Relaxed surfaces of RbPd2P2 (Cmcm)

Miller indices refer to the conventional cell with roughly a = 7.0 Å, b = 5.4 Å, c = 12.4 Å. A slab's termination, or an adsorbate's site, needn't be the most stable one. Unless it was free, the lattice is the bulk crystal's, which may come from another functional.

A (001) slab (8 P, 8 Pd and 4 Rb atoms), relaxed in r2SCAN:
20
Lattice="5.387 0 0 0 7.0313 0 0 0 28.356" pbc="T T F"
Rb 3.736 0 8.303
P 3.601 3.516 10.272
P 0.913 0 10.371
Pd 0 2.154 11.032
Pd 0 4.877 11.032
Pd 2.695 1.368 11.129
Pd 2.695 5.664 11.129
P 4.494 0 11.846
P 1.788 3.516 11.773
Rb 4.318 3.516 14.132
Rb 1.625 0 14.224
P 1.8 3.516 16.51
P 4.481 0 16.583
Pd 0.002 2.148 17.227
Pd 0.002 4.883 17.227
Pd 2.694 1.362 17.324
Pd 2.694 5.67 17.324
P 3.607 3.516 17.985
P 0.908 0 18.084
Rb 1.043 3.516 20.053

A (001) slab (4 P, 4 Pd and 2 Rb atoms), relaxed in r2SCAN with the first 5 atoms held:
10
Lattice="4.4289 0 0 -1.1527 4.2762 0 0 0 25.9993" pbc="T T F"
P 0.553 0.722 10.307
Pd 2.726 1.305 11.064
Pd 0.55 2.971 11.064
P 2.723 3.555 11.821
Rb 0.988 1.289 14.178
Rb 2.278 2.973 8.143
P 2.697 3.521 16.447
Pd 2.703 1.283 17.252
Pd 0.536 2.944 17.252
P 0.519 0.677 17.958
